Relaxed structures: I-42m Zr3GeO8(103) on Fddd RuGa2(111)

1 cell of Zr3GeO8(103) on 2 of RuGa2(111), with [010] along [10-1]; the film is strained by +0.6% and −2.1% in the plane and +1.0% along its normal. The learned potential PET-MAD placed the film on the substrate, for up to three pairs of terminations. DFT then relaxed up to 6 Å on each side of the interface, with the rest of the substrate held and the rest of the film rigid, and the same atoms of each slab alone.

The interface (48 Ga, 7 Ge, 56 O, 24 Ru and 21 Zr atoms), relaxed in r2SCAN+rVV10:
156
Lattice="1.1793 4.7906 0 -9.4218 0 0 0 0 56" pbc="T T F"
Ga -7.043 3.112 6.588
Ga -2.332 3.112 6.588
Ga -5.567 0.529 7.182
Ga -0.856 0.529 7.182
Ru -4.693 2.869 7.618
Ru 0.018 2.869 7.618
Ru -7.038 4.737 8.657
Ru -2.327 4.737 8.657
Ga -7.028 2.149 8.902
Ga -2.317 2.149 8.902
Ga -4.695 4.219 9.737
Ga 0.016 4.219 9.737
Ga -4.657 1.66 10.092
Ga 0.054 1.66 10.092
Ga -7.028 3.616 11.01
Ga -2.317 3.616 11.01
Ru -7.04 1.074 11.35
Ru -2.329 1.074 11.35
Ru -4.698 3.034 12.239
Ru 0.013 3.034 12.239
Ga -4.717 0.498 12.538
Ga -0.006 0.498 12.538
Ga -7.072 2.459 13.461
Ga -2.361 2.459 13.461
Ga -5.859 4.7 13.787
Ga -1.148 4.7 13.787
Ga -4.683 1.871 14.71
Ga 0.028 1.871 14.71
Ru -8.233 4.125 15.009
Ru -3.522 4.125 15.009
Ru -7.057 1.295 15.932
Ru -2.346 1.295 15.932
Ga -5.896 3.55 16.231
Ga -1.185 3.55 16.231
Ga -4.72 0.72 17.154
Ga -0.009 0.72 17.154
Ga -8.217 2.962 17.48
Ga -3.506 2.962 17.48
Ga -7.041 0.132 18.403
Ga -2.33 0.132 18.403
Ru -5.881 2.386 18.702
Ru -1.17 2.386 18.702
Ru -8.236 4.347 19.625
Ru -3.525 4.347 19.625
Ga -8.255 1.811 19.923
Ga -3.544 1.811 19.923
Ga -5.899 3.772 20.847
Ga -1.188 3.772 20.847
Ga -5.865 1.223 21.173
Ga -1.154 1.223 21.173
Ga -8.221 3.183 22.096
Ga -3.51 3.183 22.096
Ru -8.239 0.648 22.394
Ru -3.528 0.648 22.394
Ru -5.871 2.631 23.28
Ru -1.165 2.618 23.295
Ga -5.902 0.106 23.616
Ga -1.183 0.104 23.668
Ga -8.321 2.02 24.521
Ga -3.474 2.087 24.539
Ga -7.047 4.242 24.805
Ga -2.297 4.341 24.815
Ga -5.814 1.571 25.75
Ru -4.707 3.804 26.006
Ga -1.158 1.327 26.08
Ru 0.03 3.613 26.115
Ru -8.055 0.889 26.903
Ru -3.611 1.008 26.989
Ga -2.417 3.338 27.188
Ga -7.13 3.257 27.267
Ga -5.831 0.513 28.142
Ga -0.009 2.18 28.413
Ge -3.251 1.755 29.27
O -1.553 2.554 29.554
O -5.979 0.918 30.023
O -8.508 2.621 30.011
O -4.388 3.067 29.977
Zr -6.524 2.865 30.56
O -3.076 0.552 30.675
Zr -0.549 3.688 31.114
O -7.919 4.617 31.163
Zr -3.846 4.617 31.54
O -2.471 3.193 31.924
O -5.61 3.773 32.143
O -7.05 1.72 32.291
Ge -8.573 0.816 32.51
O -0.249 2.213 32.661
O -4.562 1.236 33.009
O -0.473 4.753 33.012
Zr -2.586 1.758 33.322
O -7.296 4.545 33.932
Zr -5.956 2.706 33.965
O -3.948 3.485 34.118
Zr 0.066 3.637 34.663
O -7.897 2.213 34.785
O -1.603 2.522 34.927
O -2.973 0.438 35.241
Ge -3.414 4.546 35.422
O -5.683 1.149 35.567
O -5.882 3.671 35.913
O -0.549 0.223 36.037
Zr -7.987 0.685 36.156
O -3.33 3.418 36.793
Zr -2.001 1.611 36.85
O -0.006 2.537 36.914
Zr -5.391 2.549 37.558
O -3.938 1.111 37.661
O -7.076 1.45 37.805
O -7.248 4.152 38.13
Ge 0.554 3.47 38.31
O -1.715 0.073 38.456
O -1.915 2.595 38.802
O -4.824 3.937 38.926
Zr -2.84 4.4 39.044
Zr -7.455 0.535 39.739
O -8.785 2.341 39.682
O -5.46 1.461 39.803
Zr -1.423 1.473 40.446
O -9.392 0.035 40.549
O -3.108 0.374 40.694
O -3.28 3.076 41.018
Ge -4.9 2.394 41.199
O -5.99 3.787 41.345
O -7.369 1.519 41.691
O -0.856 2.861 41.815
Zr -8.295 3.324 41.933
O -4.817 1.266 42.571
Zr -2.308 4.25 42.628
O -1.492 0.385 42.692
Zr -6.878 0.397 43.335
O -4.245 3.749 43.438
O -7.383 4.089 43.583
O -8.734 2 43.907
Ge -0.931 1.307 44.079
O -2.023 2.682 44.218
O -3.375 0.393 44.583
O -6.288 1.833 44.677
Zr -4.277 2.18 44.736
O -0.892 0.141 45.421
Zr -7.773 3.248 45.5
O -5.883 4.26 45.557
O -3.461 3.146 46.335
Zr -1.645 4.128 46.336
O -0.201 2.639 46.377
O -4.674 0.966 46.717
Ge -6.29 0.282 46.894
O -7.224 1.792 47.156
O -7.769 4.34 47.707
O -2.312 0.63 47.797
Zr -0.398 1.444 47.983
Zr -3.715 2.222 48.188
O -5.101 3.979 48.25
O -1.885 2.983 48.419
Zr -6.909 2.857 48.885
O -5.293 1.814 49.42
O -8.616 2.01 49.487

The strained slab of I-42m Zr3GeO8(103) alone (7 Ge, 56 O and 21 Zr atoms), relaxed in r2SCAN+rVV10:
84
Lattice="1.1793 4.7906 0 -9.4218 0 0 0 0 33.6" pbc="T T F"
O -1.803 2.608 6.764
O -4.728 3.077 7.194
Ge -3.302 2.117 7.431
O -8.723 2.42 7.375
O -6.193 0.881 7.463
Zr -6.859 2.686 7.88
O -3.371 0.451 7.987
Zr -0.705 3.487 8.302
O -8.206 4.51 8.495
Zr -4.255 4.64 8.9
O -2.885 2.95 9.081
O -5.891 3.6 9.493
O -7.314 1.538 9.702
Ge -8.871 0.693 9.842
O -0.573 2.079 9.96
O -0.824 4.591 10.331
O -4.809 1.143 10.392
Zr -2.833 1.622 10.701
Zr -6.224 2.599 11.314
O -7.608 4.421 11.268
O -4.184 3.387 11.456
Zr -0.198 3.543 11.998
O -8.179 2.1 12.136
O -1.856 2.403 12.28
O -3.239 0.333 12.593
Ge -3.679 4.441 12.774
O -5.949 1.044 12.92
O -6.148 3.566 13.265
O -0.815 0.118 13.39
Zr -8.253 0.58 13.508
O -3.596 3.313 14.146
Zr -2.267 1.507 14.203
O -0.272 2.432 14.267
Zr -5.657 2.444 14.91
O -4.204 1.006 15.013
O -7.342 1.345 15.158
O -7.514 4.047 15.482
Ge 0.288 3.365 15.663
O -0.801 4.758 15.808
O -2.18 2.49 16.154
O -5.089 3.832 16.278
Zr -3.106 4.295 16.397
O 0.372 2.237 17.034
Zr -7.721 0.43 17.092
O -5.726 1.356 17.155
Zr -1.689 1.368 17.799
O 0.943 4.72 17.902
O -3.374 0.269 18.046
O -3.546 2.971 18.371
Ge -5.166 2.289 18.552
O -6.256 3.682 18.697
O -7.635 1.414 19.043
O -1.122 2.756 19.167
Zr -8.56 3.219 19.285
O -5.083 1.161 19.923
O -1.758 0.28 20.044
Zr -2.574 4.145 19.98
Zr -7.143 0.292 20.688
O -4.511 3.644 20.791
O -7.649 3.984 20.935
O 0.422 1.895 21.259
Ge -1.197 1.202 21.431
O -2.289 2.577 21.571
O -3.641 0.288 21.936
O -6.554 1.728 22.03
Zr -4.543 2.075 22.088
O -1.158 0.036 22.773
Zr -8.038 3.143 22.853
O -6.148 4.155 22.91
O -0.467 2.534 23.729
O -3.726 3.042 23.687
Zr -1.911 4.024 23.689
O -4.94 0.861 24.069
Ge -6.556 0.177 24.246
O -7.489 1.687 24.508
O -2.578 0.525 25.15
O -8.034 4.235 25.06
Zr -0.663 1.339 25.336
Zr -3.981 2.117 25.541
O -5.367 3.874 25.602
O -2.151 2.878 25.771
Zr -7.175 2.752 26.237
O -5.559 1.709 26.773
O -8.881 1.905 26.839

The interface (48 Ga, 7 Ge, 56 O, 24 Ru and 21 Zr atoms), relaxed in r2SCAN+rVV10:
156
Lattice="1.1793 4.7906 0 -9.4218 0 0 0 0 56" pbc="T T F"
Ga -7.043 3.112 6.688
Ga -2.332 3.112 6.688
Ga -5.567 0.529 7.282
Ga -0.856 0.529 7.282
Ru -4.693 2.869 7.718
Ru 0.018 2.869 7.718
Ru -7.038 4.737 8.756
Ru -2.327 4.737 8.756
Ga -7.028 2.149 9.002
Ga -2.317 2.149 9.002
Ga -4.695 4.219 9.837
Ga 0.016 4.219 9.837
Ga -4.657 1.66 10.192
Ga 0.054 1.66 10.192
Ga -7.028 3.616 11.11
Ga -2.317 3.616 11.11
Ru -7.04 1.074 11.45
Ru -2.329 1.074 11.45
Ru -4.698 3.034 12.339
Ru 0.013 3.034 12.339
Ga -4.717 0.498 12.638
Ga -0.006 0.498 12.638
Ga -7.072 2.459 13.561
Ga -2.361 2.459 13.561
Ga -5.859 4.7 13.887
Ga -1.148 4.7 13.887
Ga -4.683 1.871 14.81
Ga 0.028 1.871 14.81
Ru -8.233 4.125 15.109
Ru -3.522 4.125 15.109
Ru -7.057 1.295 16.032
Ru -2.346 1.295 16.032
Ga -5.896 3.55 16.33
Ga -1.185 3.55 16.33
Ga -4.72 0.72 17.254
Ga -0.009 0.72 17.254
Ga -8.217 2.962 17.58
Ga -3.506 2.962 17.58
Ga -7.041 0.132 18.503
Ga -2.33 0.132 18.503
Ru -5.881 2.386 18.801
Ru -1.17 2.386 18.801
Ru -8.236 4.347 19.725
Ru -3.525 4.347 19.725
Ga -8.255 1.811 20.023
Ga -3.544 1.811 20.023
Ga -5.899 3.772 20.946
Ga -1.188 3.772 20.946
Ga -5.865 1.223 21.273
Ga -1.154 1.223 21.273
Ga -8.221 3.183 22.196
Ga -3.51 3.183 22.196
Ru -8.239 0.648 22.494
Ru -3.528 0.648 22.494
Ru -5.878 2.646 23.366
Ru -1.161 2.616 23.377
Ga -1.152 0.066 23.701
Ga -5.945 0.159 23.818
Ga -3.698 2.009 24.556
Ga -8.186 1.957 24.676
Ga -2.327 4.219 24.921
Ga -7.009 4.139 25.113
Ga -1.178 1.539 25.753
Ru -4.596 3.706 26.093
Ru -0.036 3.738 26.09
Ga -5.904 1.511 26.461
Ru -3.452 0.948 27.06
Ru -8.364 0.795 27.173
Ga -2.445 3.23 27.497
Ga -1.22 0.607 28.081
Ga -8.136 3.101 28.093
Ga -5.602 4.038 28.202
O -1.987 3.481 29.434
O -5.976 0.019 29.695
Zr -4.011 0.597 29.677
O -8.582 3.071 30.077
O -5.29 2.311 30.443
Zr -7.353 1.455 30.476
Zr -1.113 2.517 30.966
O 0.164 0.855 31.081
O -2.779 1.306 31.15
Ge -4.707 3.374 31.738
O -3.101 4.102 31.663
O -5.841 4.714 32.053
O -7.226 2.471 32.332
O -0.614 3.832 32.392
Zr -8.063 4.328 32.614
O -4.578 2.248 33.12
Zr -3.238 0.474 33.184
O -1.236 1.363 33.303
Zr -6.616 1.393 33.979
O -3.987 4.774 34.068
O -8.338 0.355 34.233
O -8.508 3.042 34.534
Ge -0.701 2.333 34.688
O -1.779 3.739 34.815
O -3.144 1.472 35.184
O -6.053 2.814 35.308
Zr -4.07 3.277 35.426
O -0.593 1.218 36.064
Zr -7.505 4.203 36.121
O -6.69 0.338 36.185
Zr -2.653 0.35 36.829
O -0.021 3.702 36.932
O -3.159 4.042 37.076
O -4.51 1.953 37.401
Ge -6.13 1.271 37.581
O -7.22 2.664 37.727
O -8.599 0.396 38.073
O -2.086 1.738 38.197
Zr -0.103 2.201 38.315
O -6.047 0.142 38.953
Zr -3.538 3.127 39.01
O -1.543 4.053 39.074
Zr -6.928 4.065 39.718
O -5.475 2.626 39.82
O -8.613 2.966 39.965
O -0.542 0.877 40.289
Ge -2.163 0.195 40.47
O -3.252 1.588 40.616
O -3.452 4.111 40.962
O -7.54 0.662 41.086
Zr -5.557 1.125 41.204
O -0.9 3.857 41.842
Zr 0.43 2.051 41.899
O -6.997 2.977 41.963
Zr -2.961 2.989 42.606
O -1.507 1.55 42.709
O -4.646 1.89 42.854
O -4.817 4.592 43.178
Ge -6.437 3.909 43.359
O -8.706 0.512 43.505
O 0.516 3.034 43.85
O -2.373 4.378 43.983
Zr -1.575 0.074 44.126
O -6.409 2.717 44.657
Zr -5.014 0.999 44.779
O -2.957 1.901 44.832
Zr -8.392 1.873 45.412
O -6.936 0.443 45.715
O -0.58 0.719 45.799
O -0.8 3.459 46.152
Ge -2.448 2.795 46.278
O -3.409 4.306 46.433
O -4.83 2.042 46.621
O -7.761 3.009 47.023
Zr -5.731 3.774 47.207
O -2.389 1.667 47.609
Zr -0.014 4.584 47.821
O -8.515 0.545 48.142
Zr -4.4 0.795 48.248
Ge -7.823 2.065 48.666
O -4.65 4.321 48.709
O -1.734 4.437 48.809
O -6.105 2.168 48.902
O 0.491 3.199 49.313

The strained slab of I-42m Zr3GeO8(103) alone (7 Ge, 56 O and 21 Zr atoms), relaxed in r2SCAN+rVV10:
84
Lattice="1.1793 4.7906 0 -9.4218 0 0 0 0 33.6" pbc="T T F"
O -1.938 3.775 6.796
O -6.076 0.396 6.857
Zr -4.168 0.558 7.373
O -8.556 2.971 7.384
Zr -7.299 1.575 7.974
O -5.253 2.444 7.993
Zr -1.001 2.639 8.173
O 0.16 0.863 8.511
O -2.745 1.46 8.619
O -3.24 4.315 9.125
Ge -4.771 3.431 9.339
O -7.021 0.031 9.559
O -7.18 2.575 9.847
O -0.652 3.824 9.765
Zr -8.098 4.421 10.088
Zr -3.192 0.54 10.676
O -4.519 2.324 10.687
O -1.212 1.285 10.878
Zr -6.627 1.433 11.486
O -5.151 0.038 11.573
O -8.321 0.376 11.738
O -8.508 3.071 12.023
Ge -0.689 2.355 12.189
O -1.769 3.761 12.276
O -3.133 1.507 12.689
O -6.042 2.849 12.813
Zr -4.059 3.312 12.931
O -0.581 1.253 13.569
Zr -7.494 4.238 13.626
O -6.679 0.373 13.69
Zr -2.642 0.385 14.334
O -0.009 3.737 14.437
O -3.148 4.077 14.581
O -4.499 1.988 14.905
Ge -6.119 1.305 15.086
O -7.209 2.699 15.232
O -8.587 0.431 15.578
O -2.075 1.773 15.702
Zr -0.091 2.236 15.82
O -6.036 0.177 16.458
Zr -3.527 3.162 16.515
O -1.532 4.087 16.579
Zr -6.917 4.099 17.222
O -5.464 2.661 17.325
O -8.602 3 17.47
O -0.531 0.912 17.794
Ge -2.151 0.229 17.975
O -3.241 1.623 18.121
O -3.44 4.145 18.466
O -7.529 0.697 18.591
Zr -5.545 1.159 18.709
O -0.888 3.892 19.347
Zr 0.441 2.086 19.404
O -6.986 3.011 19.468
Zr -2.949 3.023 20.111
O -1.496 1.585 20.214
O -4.634 1.924 20.359
O -4.806 4.626 20.683
Ge -6.426 3.944 20.864
O -8.695 0.547 21.009
O 0.527 3.069 21.355
O -2.362 4.412 21.488
Zr -1.564 0.109 21.631
O -6.398 2.752 22.162
Zr -5.003 1.034 22.284
O -2.945 1.936 22.337
Zr -8.381 1.908 22.917
O -6.924 0.477 23.22
O -0.569 0.754 23.304
O -0.789 3.494 23.657
Ge -2.437 2.83 23.783
O -3.397 4.341 23.938
O -4.819 2.077 24.126
O -7.75 3.044 24.528
Zr -5.72 3.809 24.712
O -2.378 1.702 25.113
Zr -0.002 4.619 25.325
O -8.504 0.579 25.647
Zr -4.389 0.83 25.753
Ge -7.812 2.1 26.171
O -4.638 4.355 26.214
O -1.723 4.472 26.314
O -6.094 2.203 26.407
O 0.503 3.234 26.818
